Relaxed crystal structures

SiC (P63mc), relaxed in r2SCANh:
{"group": "P6_3mc", "cell": {"a": 3.074, "c": 20.095}, "sites": [["Si", "2a", 0, 0, 0], ["Si", "2b", "1/3", "2/3", 0.1249], ["Si", "2b", "1/3", "2/3", 0.3751], ["Si", "2b", "1/3", "2/3", 0.75], ["C", "2a", 0, 0, 0.0938], ["C", "2b", "1/3", "2/3", 0.2187], ["C", "2b", "1/3", "2/3", 0.4688], ["C", "2b", "1/3", "2/3", 0.8441]]}

Be2SiC2 (P63mc), relaxed in r2SCANh:
{"group": "P6_3mc", "cell": {"a": 3.083, "c": 10.161}, "sites": [["C", "2a", 0, 0, 0], ["Be", "2b", "1/3", "2/3", 0.0354], ["Si", "2a", 0, 0, 0.1928], ["C", "2b", "1/3", "2/3", 0.2377], ["Be", "2b", "1/3", "2/3", 0.4167]]}

Be2C (P63mc), relaxed in r2SCANh:
{"group": "P6_3mc", "cell": {"a": 3.012, "c": 10.625}, "sites": [["C", "2a", 0, 0, 0], ["Be", "2b", "1/3", "2/3", 0.0432], ["Be", "2a", 0, 0, 0.1717], ["C", "2b", "1/3", "2/3", 0.243], ["Be", "2b", "1/3", "2/3", 0.7789], ["Be", "2b", "1/3", "2/3", 0.4292]]}

Be2C (P63/mmc), relaxed in r2SCANh:
{"group": "P6_3/mmc", "cell": {"a": 3.047, "c": 10.398}, "sites": [["C", "2a", 0, 0, 0], ["C", "2c", "1/3", "2/3", 0.25], ["Be", "4f", "1/3", "2/3", 0.0642], ["Be", "4e", 0, 0, 0.1683]]}

Be7B2C3 (P63mc), relaxed in r2SCANh:
{"group": "P6_3mc", "cell": {"a": 3.027, "c": 20.685}, "sites": [["C", "2a", 0, 0, 0], ["Be", "2b", "1/3", "2/3", 0.0254], ["Be", "2a", 0, 0, 0.0881], ["C", "2b", "1/3", "2/3", 0.122], ["Be", "2b", "1/3", "2/3", 0.6471], ["B", "2b", "1/3", "2/3", 0.2098], ["B", "2b", "1/3", "2/3", 0.7384], ["Be", "2a", 0, 0, 0.265], ["Be", "2b", "1/3", "2/3", 0.8436], ["C", "2b", "1/3", "2/3", 0.3778], ["Be", "2a", 0, 0, 0.4023], ["Be", "2b", "1/3", "2/3", 0.466]]}

Be2C (P63mc), relaxed in r2SCANh:
{"group": "P6_3mc", "cell": {"a": 3.043, "c": 50.286}, "sites": [["C", "2a", 0, 0, 0], ["Be", "2b", "1/3", "2/3", 0.0121], ["Be", "2a", 0, 0, 0.0369], ["C", "2b", "1/3", "2/3", 0.0496], ["Be", "2b", "1/3", "2/3", 0.5617], ["Be", "2b", "1/3", "2/3", 0.0865], ["C", "2b", "1/3", "2/3", 0.5991], ["Be", "2a", 0, 0, 0.1112], ["Be", "2b", "1/3", "2/3", 0.6361], ["C", "2a", 0, 0, 0.1487], ["Be", "2b", "1/3", "2/3", 0.1608], ["Be", "2a", 0, 0, 0.1856], ["C", "2b", "1/3", "2/3", 0.1983], ["Be", "2b", "1/3", "2/3", 0.7103], ["Be", "2b", "1/3", "2/3", 0.2354], ["C", "2b", "1/3", "2/3", 0.7483], ["Be", "2a", 0, 0, 0.2588], ["Be", "2b", "1/3", "2/3", 0.7889], ["C", "2b", "1/3", "2/3", 0.3015], ["Be", "2a", 0, 0, 0.3133], ["Be", "2b", "1/3", "2/3", 0.3387], ["C", "2a", 0, 0, 0.3512], ["Be", "2b", "1/3", "2/3", 0.8633], ["Be", "2a", 0, 0, 0.3882], ["C", "2b", "1/3", "2/3", 0.9009], ["Be", "2b", "1/3", "2/3", 0.4129], ["Be", "2b", "1/3", "2/3", 0.9378], ["C", "2b", "1/3", "2/3", 0.4504], ["Be", "2a", 0, 0, 0.4625], ["Be", "2b", "1/3", "2/3", 0.4873]]}

MgBe3C2 (P63mc), relaxed in r2SCANh:
{"group": "P6_3mc", "cell": {"a": 3.118, "c": 11.979}, "sites": [["C", "2a", 0, 0, 0], ["Be", "2b", "1/3", "2/3", 0.0747], ["Be", "2a", 0, 0, 0.1849], ["C", "2b", "1/3", "2/3", 0.2188], ["Mg", "2b", "1/3", "2/3", 0.8204], ["Be", "2b", "1/3", "2/3", 0.4825]]}

Be7B2C3 (P63mc), relaxed in r2SCANh:
{"group": "P6_3mc", "cell": {"a": 3.046, "c": 20.408}, "sites": [["C", "2a", 0, 0, 0], ["Be", "2b", "1/3", "2/3", 0.0301], ["Be", "2a", 0, 0, 0.0908], ["C", "2b", "1/3", "2/3", 0.1216], ["Be", "2b", "1/3", "2/3", 0.6533], ["B", "2b", "1/3", "2/3", 0.2068], ["B", "2b", "1/3", "2/3", 0.7428], ["Be", "2b", "1/3", "2/3", 0.2898], ["Be", "2b", "1/3", "2/3", 0.846], ["C", "2b", "1/3", "2/3", 0.3783], ["Be", "2a", 0, 0, 0.408], ["Be", "2b", "1/3", "2/3", 0.4691]]}

Be7B2C3 (R3m), relaxed in r2SCANh:
{"group": "R3m", "cell": {"a": 3.039, "c": 30.187}, "sites": [["C", "3a", 0, 0, 0], ["Be", "3a", 0, 0, 0.6868], ["Be", "3a", 0, 0, 0.0619], ["C", "3a", 0, 0, 0.7494], ["Be", "3a", 0, 0, 0.436], ["B", "3a", 0, 0, 0.8128], ["B", "3a", 0, 0, 0.4969], ["Be", "3a", 0, 0, 0.1879], ["Be", "3a", 0, 0, 0.5634], ["C", "3a", 0, 0, 0.2506], ["Be", "3a", 0, 0, 0.9376], ["Be", "3a", 0, 0, 0.3124]]}

Be19B2C9 (P63mc), relaxed in r2SCANh:
{"group": "P6_3mc", "cell": {"a": 3.049, "c": 50.305}, "sites": [["C", "2a", 0, 0, 0], ["Be", "2b", "1/3", "2/3", 0.0123], ["Be", "2a", 0, 0, 0.0371], ["C", "2b", "1/3", "2/3", 0.0495], ["Be", "2b", "1/3", "2/3", 0.5618], ["Be", "2b", "1/3", "2/3", 0.0866], ["C", "2b", "1/3", "2/3", 0.5991], ["Be", "2a", 0, 0, 0.1113], ["Be", "2b", "1/3", "2/3", 0.6361], ["C", "2a", 0, 0, 0.1486], ["Be", "2b", "1/3", "2/3", 0.1609], ["Be", "2a", 0, 0, 0.1855], ["C", "2b", "1/3", "2/3", 0.1979], ["Be", "2b", "1/3", "2/3", 0.7108], ["B", "2b", "1/3", "2/3", 0.2325], ["B", "2b", "1/3", "2/3", 0.7471], ["Be", "2b", "1/3", "2/3", 0.2662], ["Be", "2b", "1/3", "2/3", 0.7891], ["C", "2b", "1/3", "2/3", 0.302], ["Be", "2a", 0, 0, 0.3142], ["Be", "2b", "1/3", "2/3", 0.339], ["C", "2a", 0, 0, 0.3514], ["Be", "2b", "1/3", "2/3", 0.8637], ["Be", "2a", 0, 0, 0.3885], ["C", "2b", "1/3", "2/3", 0.9009], ["Be", "2b", "1/3", "2/3", 0.4133], ["Be", "2b", "1/3", "2/3", 0.938], ["C", "2b", "1/3", "2/3", 0.4505], ["Be", "2a", 0, 0, 0.4628], ["Be", "2b", "1/3", "2/3", 0.4875]]}

Be19B2C9 (P63mc), relaxed in PBEsol:
{"group": "P6_3mc", "cell": {"a": 3.044, "c": 50.294}, "sites": [["C", "2a", 0, 0, 0], ["Be", "2b", "1/3", "2/3", 0.0123], ["Be", "2a", 0, 0, 0.037], ["C", "2b", "1/3", "2/3", 0.0495], ["Be", "2b", "1/3", "2/3", 0.5617], ["Be", "2b", "1/3", "2/3", 0.0865], ["C", "2b", "1/3", "2/3", 0.599], ["Be", "2a", 0, 0, 0.1112], ["Be", "2b", "1/3", "2/3", 0.6359], ["C", "2a", 0, 0, 0.1485], ["Be", "2b", "1/3", "2/3", 0.1607], ["Be", "2a", 0, 0, 0.1852], ["C", "2b", "1/3", "2/3", 0.1979], ["Be", "2b", "1/3", "2/3", 0.7106], ["B", "2b", "1/3", "2/3", 0.2324], ["B", "2b", "1/3", "2/3", 0.7471], ["Be", "2b", "1/3", "2/3", 0.2663], ["Be", "2b", "1/3", "2/3", 0.7892], ["C", "2b", "1/3", "2/3", 0.3021], ["Be", "2a", 0, 0, 0.3144], ["Be", "2b", "1/3", "2/3", 0.3392], ["C", "2a", 0, 0, 0.3515], ["Be", "2b", "1/3", "2/3", 0.8639], ["Be", "2a", 0, 0, 0.3886], ["C", "2b", "1/3", "2/3", 0.901], ["Be", "2b", "1/3", "2/3", 0.4133], ["Be", "2b", "1/3", "2/3", 0.9381], ["C", "2b", "1/3", "2/3", 0.4505], ["Be", "2a", 0, 0, 0.4628], ["Be", "2b", "1/3", "2/3", 0.4876]]}

Be19B2C9 (R3m), relaxed in r2SCANh:
{"group": "R3m", "cell": {"a": 3.045, "c": 75.039}, "sites": [["C", "3a", 0, 0, 0], ["Be", "3a", 0, 0, 0.6749], ["Be", "3a", 0, 0, 0.025], ["C", "3a", 0, 0, 0.6999], ["Be", "3a", 0, 0, 0.3747], ["B", "3a", 0, 0, 0.7256], ["B", "3a", 0, 0, 0.3992], ["Be", "3a", 0, 0, 0.0757], ["Be", "3a", 0, 0, 0.426], ["C", "3a", 0, 0, 0.1008], ["Be", "3a", 0, 0, 0.7758], ["Be", "3a", 0, 0, 0.1257], ["C", "3a", 0, 0, 0.8007], ["Be", "3a", 0, 0, 0.4757], ["Be", "3a", 0, 0, 0.8256], ["C", "3a", 0, 0, 0.5006], ["Be", "3a", 0, 0, 0.1755], ["Be", "3a", 0, 0, 0.5255], ["C", "3a", 0, 0, 0.2005], ["Be", "3a", 0, 0, 0.8754], ["Be", "3a", 0, 0, 0.2254], ["C", "3a", 0, 0, 0.9004], ["Be", "3a", 0, 0, 0.5753], ["Be", "3a", 0, 0, 0.9252], ["C", "3a", 0, 0, 0.6002], ["Be", "3a", 0, 0, 0.2752], ["Be", "3a", 0, 0, 0.6251], ["C", "3a", 0, 0, 0.3001], ["Be", "3a", 0, 0, 0.975], ["Be", "3a", 0, 0, 0.325]]}

Be19B2C9 (R3m), relaxed in r2SCANh:
{"group": "R3m", "cell": {"a": 3.046, "c": 149.909}, "sites": [["C", "3a", 0, 0, 0], ["Be", "3a", 0, 0, 0.3374], ["Be", "3a", 0, 0, 0.0125], ["C", "3a", 0, 0, 0.35], ["Be", "3a", 0, 0, 0.6874], ["B", "3a", 0, 0, 0.3627], ["B", "3a", 0, 0, 0.6997], ["Be", "3a", 0, 0, 0.0378], ["B", "3a", 0, 0, 0.7129], ["B", "3a", 0, 0, 0.0499], ["Be", "3a", 0, 0, 0.3881], ["Be", "3a", 0, 0, 0.0632], ["C", "3a", 0, 0, 0.4007], ["Be", "3a", 0, 0, 0.7381], ["Be", "3a", 0, 0, 0.4131], ["C", "3a", 0, 0, 0.7507], ["Be", "3a", 0, 0, 0.0881], ["Be", "3a", 0, 0, 0.7631], ["C", "3a", 0, 0, 0.1006], ["Be", "3a", 0, 0, 0.4381], ["Be", "3a", 0, 0, 0.1131], ["C", "3a", 0, 0, 0.4506], ["Be", "3a", 0, 0, 0.788], ["Be", "3a", 0, 0, 0.463], ["C", "3a", 0, 0, 0.8005], ["Be", "3a", 0, 0, 0.138], ["Be", "3a", 0, 0, 0.813], ["C", "3a", 0, 0, 0.1505], ["Be", "3a", 0, 0, 0.4879], ["Be", "3a", 0, 0, 0.1629], ["C", "3a", 0, 0, 0.5005], ["Be", "3a", 0, 0, 0.8379], ["Be", "3a", 0, 0, 0.5129], ["C", "3a", 0, 0, 0.8504], ["Be", "3a", 0, 0, 0.1879], ["Be", "3a", 0, 0, 0.8628], ["C", "3a", 0, 0, 0.2004], ["Be", "3a", 0, 0, 0.5378], ["Be", "3a", 0, 0, 0.2128], ["C", "3a", 0, 0, 0.5503], ["Be", "3a", 0, 0, 0.8878], ["Be", "3a", 0, 0, 0.5627], ["C", "3a", 0, 0, 0.9003], ["Be", "3a", 0, 0, 0.2377], ["Be", "3a", 0, 0, 0.9127], ["C", "3a", 0, 0, 0.2502], ["Be", "3a", 0, 0, 0.5877], ["Be", "3a", 0, 0, 0.2627], ["C", "3a", 0, 0, 0.6002], ["Be", "3a", 0, 0, 0.9376], ["Be", "3a", 0, 0, 0.6126], ["C", "3a", 0, 0, 0.9501], ["Be", "3a", 0, 0, 0.2876], ["Be", "3a", 0, 0, 0.9626], ["C", "3a", 0, 0, 0.3001], ["Be", "3a", 0, 0, 0.6375], ["Be", "3a", 0, 0, 0.3125], ["C", "3a", 0, 0, 0.65], ["Be", "3a", 0, 0, 0.9875], ["Be", "3a", 0, 0, 0.6625]]}
